Relaxed surfaces of La2S3 (Ia-3)

Miller indices refer to the conventional cell with roughly a = 13.2 Å. A slab's termination, or an adsorbate's site, needn't be the most stable one. Unless it was free, the lattice is the bulk crystal's, which may come from another functional.

A (111) slab (48 La and 72 S atoms), relaxed in r2SCAN+rVV10:
120
Lattice="18.9475 0 0 9.4737 16.409 0 0 0 26.148" pbc="T T F"
S 19.02 2.622 7.888
S 11.709 15.035 7.888
S 26.114 15.16 7.888
S 4.825 2.375 8.315
S 14.478 2.991 8.315
S 9.118 11.043 8.315
S 9.201 2.836 8.441
S 16.401 6.528 8.449
S 11.89 6.551 8.441
S 7.329 7.022 8.441
S 24.041 10.939 8.449
S 16.401 15.35 8.449
La 0 0 8.972
La 11.858 3.72 8.974
La 6.766 4.28 8.974
La 9.797 8.409 8.974
La 14.724 0.318 9.148
La 2.387 3.499 9.148
La 11.311 12.592 9.148
La 9.286 0.143 9.294
La 14.181 7.97 9.294
La 4.955 8.296 9.294
La 16.992 3.899 9.395
La 26.023 12.766 9.395
La 13.828 16.153 9.395
La 18.471 7.961 9.636
La 21.765 12.016 9.636
La 16.606 12.841 9.636
S 21.072 9.193 9.747
S 16.373 9.972 9.747
S 19.398 13.653 9.747
S 11.972 0.938 9.983
S 4.3 5.572 9.983
S 12.149 9.899 9.983
S 19.434 5.37 10.273
S 13.881 13.303 10.273
S 23.527 14.145 10.273
S 2.114 1.203 10.675
S 16.848 1.229 10.675
S 9.459 13.976 10.675
S 7.313 4.117 11.724
S 11.726 4.275 11.724
S 9.382 8.017 11.724
S 8.984 0.125 12.067
S 14.347 7.718 12.067
S 5.09 8.566 12.067
S 16.367 4.506 12.256
S 25.81 11.921 12.256
S 14.666 16.391 12.256
S 18.506 8.255 12.414
S 21.493 11.899 12.414
S 16.843 12.664 12.414
La 11.448 1.538 12.723
La 5.082 5.725 12.723
La 21.262 9.043 12.735
La 11.891 9.145 12.723
La 16.148 9.883 12.735
La 19.433 13.892 12.735
La 9.474 5.47 13.074
La 18.947 5.47 13.074
La 14.211 13.674 13.074
La 23.684 13.674 13.074
La 2.8 1.056 13.413
La 7.056 1.794 13.425
La 16.633 1.896 13.413
La 13.866 5.214 13.425
La 7.499 9.401 13.425
La 8.989 13.456 13.413
S 19.389 2.685 13.734
S 11.578 14.684 13.734
S 25.875 15.449 13.734
S 21.528 6.434 13.892
S 13.755 10.957 13.892
S 21.559 15.427 13.892
S 13.857 2.374 14.081
S 4.601 3.221 14.081
S 9.963 10.814 14.081
S 9.565 2.922 14.424
S 7.222 6.664 14.424
S 11.634 6.823 14.424
S 16.833 9.736 15.473
S 21.047 9.71 15.473
S 18.963 13.372 15.473
S 18.461 5.569 15.875
S 23.841 13.203 15.875
S 14.54 14.046 15.875
S 6.798 1.04 16.165
S 14.648 5.367 16.165
S 6.976 10.002 16.165
S 2.575 0.967 16.401
S 16.823 1.746 16.401
S 9.024 13.696 16.401
La 19.424 2.978 16.512
La 11.815 14.507 16.512
La 25.604 15.332 16.512
La 20.903 7.041 16.753
La 14.593 11.195 16.753
La 21.346 14.582 16.753
La 13.993 2.643 16.854
La 4.767 2.969 16.854
La 9.662 10.796 16.854
La 16.561 7.44 17
La 23.171 10.622 17
La 17.111 14.756 17
La 9.15 2.53 17.174
La 12.181 6.659 17.174
La 7.09 7.22 17.174
La 18.947 10.939 17.176
S 13.854 0 17.699
S 11.618 3.917 17.707
S 2.547 4.411 17.699
S 7.057 4.389 17.707
S 9.746 8.103 17.707
S 12.02 11.998 17.699
S 23.417 7.948 17.833
S 14.122 8.564 17.833
S 19.303 16.306 17.833
S 18.875 8.317 18.26
S 21.255 12.188 18.26
S 16.713 12.313 18.26

A (332) slab (64 La and 96 S atoms), relaxed in r2SCAN+rVV10 with the first 52 atoms held:
160
Lattice="18.9475 0 0 0 22.2179 0 0 0 27.9281" pbc="T T F"
S 6.885 1.929 11.969
La 14.601 3.196 12.238
La 16.969 6.903 12.229
S 4.287 8.561 12.429
S 18.498 19.833 12.506
La 0 3.03 12.591
La 9.474 3.03 12.591
S 0.45 8.445 12.675
S 14.661 19.717 12.752
La 4.347 2.863 12.944
La 1.978 21.374 12.952
S 12.063 4.13 13.212
S 6.876 15.301 13.533
La 7.105 21.707 13.54
La 16.579 21.707 13.54
S 9.381 11.333 13.643
S 16.8 15.989 13.566
S 9.831 0.402 13.717
S 2.139 4.593 13.722
S 2.505 15.38 13.673
La 0.39 17.335 13.666
La 12.232 21.042 13.658
S 16.715 4.434 13.75
S 5.094 11.912 13.906
S 14.117 0.974 13.996
S 14.304 11.145 14.042
La 4.737 17.168 14.019
La 14.211 17.168 14.019
S 4.38 0.206 14.132
S 7.335 7.526 14.316
S 11.706 7.685 14.288
S 18.591 11.717 14.321
S 0.093 0.786 14.395
La 16.189 13.295 14.38
La 9.084 17.002 14.372
S 6.969 18.957 14.364
La 2.368 12.63 14.498
La 11.842 12.63 14.498
S 11.622 18.348 14.472
S 2.598 19.036 14.505
S 16.358 7.989 14.825
La 5.127 9.255 15.094
La 7.495 12.962 15.086
S 13.761 14.62 15.286
S 9.024 3.674 15.362
La 0 9.089 15.447
La 9.474 9.089 15.447
S 9.924 14.504 15.532
S 5.187 3.558 15.609
La 11.452 5.216 15.808
La 13.821 8.923 15.8
S 2.589 10.189 16.069
S 16.768 3.756 7.659
S 2.538 3.071 7.759
S 6.928 3.181 7.87
S 9.528 21.491 7.947
La 0.505 4.775 8.16
S 5.042 21.869 8.291
S 14.311 21.362 8.422
La 4.793 4.884 8.459
La 14.273 4.927 8.493
S 18.699 21.805 8.454
S 7.185 17.659 8.643
La 16.274 1.086 8.717
S 11.696 5.814 8.688
S 2.464 6.641 8.731
S 6.887 6.718 8.662
S 11.743 17.613 8.651
La 8.996 4.87 8.774
La 2.449 0.457 8.857
La 11.815 0.364 9.025
S 16.41 17.997 9.184
La 7.52 0.821 9.267
La 9.477 19.11 9.476
S 13.818 2.488 9.573
La 5.275 19.425 9.608
S 9.145 13.772 9.709
La 18.783 19.307 9.793
S 9.964 2.363 9.886
S 5.067 13.655 9.963
La 13.843 18.972 9.98
La 11.335 15.415 10.298
S 2.526 20.191 10.383
La 7.09 15.588 10.567
S 16.37 9.259 10.724
S 11.902 9.384 10.681
S 7.314 10.013 10.733
S 18.821 5.208 10.798
La 16.587 15.722 10.788
S 0.42 16.559 10.766
La 9.821 11.318 10.867
La 2.806 14.956 10.923
S 11.572 20.615 10.949
S 14.576 5.848 11.029
S 7.381 20.591 10.971
S 4.825 5.096 11.236
La 4.854 11.183 11.216
S 4.603 17.113 11.189
La 14.166 10.918 11.288
S 13.883 16.325 11.324
S 2.228 1.612 11.422
La 6.736 7.333 11.405
S 16.391 12.91 11.389
S 16.818 1.45 11.452
S 9.105 5.684 11.48
La 11.805 6.641 11.543
S 2.082 12.211 11.549
La 2.379 6.584 11.576
La 18.469 10.91 11.642
S 12.146 12.944 11.643
S 9.489 17.022 11.593
La 7.114 5.656 16.278
La 9.939 1.212 16.398
La 2.709 5 16.427
La 16.565 5.516 16.368
S 16.306 21.493 16.392
S 18.922 17.374 16.456
S 7.344 22.162 16.505
S 0.293 6.41 16.551
S 11.552 10.748 16.566
S 12.051 21.446 16.628
S 7.222 10.548 16.676
S 14.56 18.114 16.679
La 4.547 0.996 16.795
La 14.252 1.28 16.762
S 13.924 6.241 16.792
S 4.693 6.999 16.844
S 4.861 17.218 16.877
S 2.046 13.799 17.063
S 16.868 13.813 17.073
La 6.646 19.424 17.104
La 18.635 0.935 17.168
S 9.462 6.87 17.19
La 11.843 18.672 17.232
S 12.011 2.81 17.314
S 9.048 17.82 17.278
S 2.175 2.371 17.441
S 16.529 2.804 17.42
La 2.382 18.789 17.454
S 6.927 14.208 17.681
La 17.11 19.042 17.721
La 14.644 15.492 18.009
S 18.474 9.953 18.061
S 4.382 20.724 18.059
La 9.673 15.126 18.231
S 0.374 20.671 18.282
S 14.496 9.838 18.434
La 4.147 14.955 18.46
La 1.818 11.433 18.611
La 18.896 15.314 18.591
S 12.038 16.385 18.823
La 16.586 11.759 18.965
La 12.366 11.375 19.133
La 7.059 11.862 19.074
S 2.285 16.719 19.417
S 16.689 16.868 19.401
S 9.705 12.628 19.616
S 4.412 12.369 19.679
S 14.189 13.241 19.685
S 18.921 12.921 20.08

A (332) slab (64 La and 96 S atoms), relaxed in r2SCAN+rVV10 with the first 71 atoms held:
160
Lattice="18.9475 0 0 0 22.2179 0 0 0 28.31" pbc="T T F"
La 0 9.089 11.836
La 9.474 9.089 11.836
S 9.924 14.504 11.921
S 5.187 3.558 11.998
La 11.452 5.216 12.197
La 13.821 8.923 12.189
S 2.589 10.189 12.458
La 7.105 5.549 12.785
La 16.579 5.549 12.785
S 16.35 21.36 12.778
S 7.326 22.048 12.811
La 9.864 1.176 12.911
La 2.759 4.883 12.903
S 18.854 17.393 12.888
S 11.978 21.44 12.919
S 0.357 6.461 12.962
S 7.241 10.494 12.996
S 11.613 10.653 12.967
S 4.644 7.033 13.241
S 14.567 17.972 13.151
La 4.737 1.01 13.264
La 14.211 1.01 13.264
S 4.83 17.204 13.287
S 13.854 6.266 13.377
S 2.232 13.744 13.533
La 18.557 0.844 13.617
S 16.443 2.798 13.61
S 9.567 6.845 13.641
S 16.808 13.585 13.561
S 9.117 17.776 13.566
La 6.715 19.355 13.625
S 2.148 2.19 13.717
La 2.368 18.689 13.743
La 11.842 18.689 13.743
S 12.071 2.878 13.75
S 6.885 14.048 14.071
La 14.601 15.315 14.34
La 16.969 19.022 14.331
S 4.287 20.68 14.531
S 18.498 9.734 14.608
La 0 15.149 14.692
La 9.474 15.149 14.692
S 0.45 20.563 14.777
S 14.661 9.618 14.854
La 4.347 14.982 15.045
La 1.978 11.275 15.054
S 12.063 16.249 15.314
S 6.876 5.202 15.635
La 7.105 11.608 15.642
La 16.579 11.608 15.642
S 9.381 1.234 15.744
S 16.8 5.89 15.668
S 2.505 5.281 15.775
La 0.39 7.236 15.768
La 12.232 10.943 15.759
S 9.831 12.521 15.819
S 2.139 16.712 15.824
S 16.715 16.553 15.852
S 5.094 1.813 16.008
S 14.304 1.046 16.144
La 4.737 7.069 16.121
La 14.211 7.069 16.121
S 14.117 13.093 16.098
S 4.38 12.325 16.233
S 18.591 1.618 16.423
S 7.335 19.645 16.417
S 11.706 19.803 16.389
La 16.189 3.196 16.482
La 9.084 6.903 16.474
S 6.969 8.858 16.466
S 0.093 12.905 16.497
S 2.168 1.423 7.93
S 16.692 1.505 7.959
S 6.887 1.967 8.525
S 18.574 19.692 8.937
La 14.719 3.128 9.016
La 0.005 2.889 9.105
La 9.464 2.922 9.152
S 14.552 19.644 9.183
La 4.221 2.692 9.401
La 1.835 21.321 9.442
S 11.999 3.923 9.496
S 16.807 15.792 9.83
La 16.563 21.556 9.816
S 2.441 15.38 9.887
S 6.914 15.388 9.94
S 9.874 0.29 9.989
La 7.061 21.779 10.05
S 2.139 4.431 10.13
S 16.763 4.413 10.15
S 9.465 11.398 10.091
La 0.322 17.233 10.115
La 12.297 20.902 10.186
S 4.999 11.82 10.305
S 14.101 0.846 10.42
S 14.275 11.272 10.434
La 4.697 16.942 10.521
La 14.435 17.162 10.488
S 4.334 0.109 10.572
S 18.727 11.68 10.557
S 6.903 18.994 10.647
S 0.055 0.693 10.83
S 7.256 7.523 10.768
S 11.691 7.657 10.829
La 16.261 13.151 10.834
S 11.612 18.194 10.794
La 2.401 12.664 10.925
La 9.006 16.949 10.891
S 2.638 18.936 10.87
La 11.841 12.526 10.991
La 7.466 12.922 11.326
S 16.437 8.094 11.488
La 5.239 9.288 11.553
S 8.991 3.593 11.721
S 13.791 14.655 11.661
La 2.4 2.479 16.501
S 11.619 8.292 16.522
S 2.61 8.983 16.536
La 11.858 2.594 16.715
S 16.448 20.15 16.934
La 7.609 2.82 17.125
S 13.88 4.494 17.272
La 5.121 21.398 17.348
S 9.004 15.766 17.435
La 0.183 21.088 17.488
S 9.849 4.443 17.582
S 5.164 15.645 17.72
La 13.735 20.982 17.79
La 9.481 21.264 17.783
La 11.466 17.363 18.04
S 2.546 0.183 18.1
La 7.102 17.754 18.366
S 16.312 11.415 18.472
La 9.893 13.315 18.496
La 16.581 17.635 18.451
S 0.033 7.3 18.605
S 7.317 12.071 18.59
La 2.721 17.075 18.558
S 7.227 0.509 18.672
S 11.745 0.494 18.667
S 12.068 11.369 18.706
La 14.239 13.422 18.846
S 0.286 18.595 18.826
La 4.568 13.091 18.901
S 4.713 7.209 18.971
S 14.516 7.975 18.955
S 13.973 18.431 19.014
S 4.659 19.032 18.961
La 11.831 8.657 19.219
La 6.634 9.248 19.216
S 9.169 8.024 19.303
La 2.411 8.807 19.309
La 18.653 13.055 19.274
S 9.466 18.871 19.336
S 11.996 14.915 19.44
La 17.087 8.974 19.541
S 16.538 14.93 19.491
S 2.165 14.473 19.574
S 4.328 10.655 20.183
S 0.289 10.533 20.396

A (110) slab (32 La and 48 S atoms), relaxed in r2SCAN+rVV10 with the first 40 atoms held:
80
Lattice="11.6029 0 0 -3.8676 10.9393 0 0 0 33.0591" pbc="T T F"
La 2.252 6.612 12.557
S 6.605 0.975 12.726
S 6.605 9.959 12.718
S 5.15 6.504 12.811
La 5.483 3.652 12.947
La -2.252 9.121 12.947
S 8.283 4.288 13.083
S 2.585 3.818 13.168
S -0.547 6.812 13.176
La 9.351 1.593 13.337
La 5.483 8.43 14.925
S -0.908 10.787 14.865
S 2.585 8.156 14.959
S -0.547 2.946 15.222
La 5.801 0 15.315
La -1.934 5.47 15.315
S 8.283 7.994 15.409
La 2.252 2.51 15.706
S 5.15 2.784 15.672
S 8.643 0.152 15.765
La -1.615 9.347 17.294
S 8.283 4.127 17.455
S -0.547 6.651 17.548
S 5.15 7.122 17.463
La 9.988 1.818 17.684
La 2.252 7.288 17.684
S 2.585 4.436 17.82
S 1.13 0.98 17.913
S 1.13 9.964 17.905
La 5.483 4.327 18.074
S 4.998 10.934 19.602
La 9.351 5.695 19.662
S -2.96 8.518 19.695
S 4.775 2.269 19.959
La 1.934 2.735 20.052
S -0.908 3.201 20.145
La 5.801 8.205 20.052
S 2.96 7.891 20.409
La 2.252 10.714 20.442
S 6.605 5.475 20.502
S 1.226 1.748 8.011
S 0.496 9.444 8.034
S 7.165 1.369 8.052
La 6.369 4.016 8.152
S 4.901 6.444 8.31
La 10.009 1.778 8.424
S 9.006 4.518 8.405
La 2.277 7.375 8.42
S 6.552 9.981 8.471
La -2.224 9.97 8.695
La 5.529 0.256 10.063
S 1.133 5.519 10.076
S 4.818 3.087 10.235
La 1.957 2.764 10.523
S 8.698 7.777 10.475
La 5.876 8.181 10.476
S 3.007 8.707 10.694
S 2.771 0.069 11.049
S -0.848 2.472 11.023
La -1.628 5.276 10.967
La 10.035 1.194 22.055
S -1.003 6.506 22.132
S 1.302 1.028 22.248
S 2.734 4.518 22.198
La -2.227 9.124 22.441
La 5.449 3.645 22.504
S 6.481 9.298 22.599
S 0.607 9.764 22.63
S 7.193 1.35 22.655
La 1.742 7.095 23
La 1.578 3.053 24.317
S 10.348 2.691 24.402
S 6.814 5.269 24.388
La 5.864 0.043 24.631
La -1.876 5.454 24.553
S 4.247 2.253 24.809
La 6.189 7.835 24.881
S 3.424 8.566 24.869
S -2.676 8.197 25.095
S 0.843 5.6 25.21

A (431) slab (64 La and 96 S atoms), relaxed in r2SCAN+rVV10 with the first 68 atoms held:
160
Lattice="11.6029 0 0 3.8676 39.4423 0 0 0 27.8856" pbc="T T F"
S 10.473 26.114 11.663
La 9.669 16.687 11.783
La 5.801 36.408 11.783
S 8.865 7.26 11.903
La 1.615 14.157 12.007
La 9.351 33.878 12.007
S 2.738 24.214 12.124
La 13.218 26.86 12.107
S 6.453 33.62 12.105
S 1.282 4.395 12.157
S 6.827 16.468 12.204
S 8.643 36.664 12.183
La 9.988 4.609 12.331
S 7.188 3.958 12.352
La 5.483 23.456 12.548
S 12.15 33.571 12.581
La 9.988 20.926 12.772
S 4.415 1.486 12.868
S 10.473 14.145 12.875
S 12.885 20.882 13.044
S 10.321 1.873 13.149
S 8.643 10.903 13.118
La 5.801 11.378 13.097
S 2.96 11.852 13.075
La 13.537 31.099 13.097
S 1.13 8.61 13.318
S 7.188 21.269 13.325
La 1.615 1.829 13.421
S 3.32 28.626 13.612
La 9.988 38.742 13.645
S 4.415 18.797 13.841
La 13.218 18.146 13.862
S 4.775 6.287 13.989
S 10.321 18.36 14.036
S 6.827 25.533 14.01
S 9.018 28.577 14.088
La 13.855 35.337 14.086
S 12.733 37.984 14.069
La 9.988 8.598 14.186
La 6.12 28.319 14.186
S 2.738 15.495 14.29
La 1.934 6.068 14.41
La 9.669 25.789 14.41
S 4.998 36.083 14.53
La 5.483 3.538 14.634
La 13.218 23.259 14.634
La 5.483 16.241 14.735
S 10.321 23.001 14.733
S 10.695 5.849 14.832
S 6.605 13.595 14.752
S 12.511 26.045 14.811
S 9.018 33.218 14.785
S 3.32 32.782 14.98
La 6.12 33.432 14.959
La 9.351 12.837 15.175
S 4.415 22.952 15.208
La 2.252 10.307 15.399
S 2.738 3.526 15.503
S 12.15 30.309 15.496
S 0.908 0.284 15.746
La 9.669 0.759 15.724
S 6.827 1.233 15.703
S 5.15 10.263 15.672
La 5.801 20.48 15.724
S 6.453 30.697 15.776
S 8.865 37.433 15.945
S 11.055 10.65 15.953
La 9.351 30.653 16.049
S 7.179 32.966 7.795
S 12.551 32.022 7.991
La 9.746 32.541 8.021
S 5.014 29.754 8.147
S 8.652 27.386 8.798
La 14.024 29.822 9.052
S 6.757 37.012 9.197
La 5.797 27.365 9.356
S 10.571 34.837 9.44
S 5.256 4.888 9.54
S 8.972 14.956 9.599
La 9.261 37.312 9.601
La 9.196 24.775 9.651
S 2.982 27.109 9.684
La 6.22 31.614 9.947
La 6.157 14.826 10.001
La 13.241 33.902 9.99
S 3.53 14.63 10.139
S 12.13 11.868 10.323
S 6.587 24.725 10.253
S 10.803 22.57 10.411
S 9.133 31.49 10.479
La 5.694 2.52 10.605
S 6.646 12.254 10.588
S 4.594 21.377 10.641
La 13.536 22.022 10.662
S 11.03 39.411 10.737
La 9.453 12.531 10.818
S 8.814 19.265 10.811
S 3.397 31.85 10.788
La 2.283 10.01 11.178
La 9.348 28.721 11.197
S 12.161 29.417 11.291
S 14.472 36.117 11.291
La 6.149 6.628 11.471
S 4.877 9.119 11.502
S 12.465 16.934 11.528
S 6.487 29.046 11.458
La 6.201 19.289 11.629
La 13.868 38.906 11.648
S 4.966 39.149 11.661
La 13.942 27.976 16.041
S 7.196 18.01 16.208
La 5.475 7.556 16.475
S 10.565 15.051 16.541
S 12.391 35.054 16.526
S 2.571 7.723 16.637
S 8.326 8.207 16.578
La 6.261 24.689 16.619
S 4.795 27.166 16.669
S 12.923 17.961 16.759
S 6.707 4.937 16.853
La 10.035 17.943 16.861
La 5.956 37.266 17.022
La 5.465 12.652 17.143
La 1.868 15.078 17.112
S 8.945 25.495 17.125
La 13.051 32.456 17.068
La 9.469 34.86 17.2
S 2.719 12.352 17.254
S 7.283 22.204 17.404
S 12.889 22.825 17.411
S 6.777 34.578 17.418
La 9.46 5.658 17.519
La 9.974 22.845 17.47
S 10.524 2.953 17.604
S 4.811 15.404 17.556
La 1.757 2.154 17.713
S 8.283 12.252 18.092
S 10.554 32.223 18.094
La 9.751 39.106 18.077
La 9.757 9.817 18.185
La 13.305 20.263 18.226
S 4.478 19.726 18.269
S 12.756 39.257 18.321
S 10.559 20.208 18.442
S 3.149 0.01 18.613
La 6.113 17.566 18.669
S 4.032 36.489 18.847
La 13.029 36.59 18.817
S 11.086 7.553 19.045
La 9.888 14.523 19.149
La 2.257 6.899 19.206
S 4.983 7.349 19.295
S 10.281 36.61 19.305
S 2.8 4.274 19.412
La 5.716 4.587 19.43
S 8.699 16.951 19.368
S 12.43 14.777 19.663
La 8.97 2.194 19.827
S 6.316 1.901 19.897
S 8.459 4.86 20.066
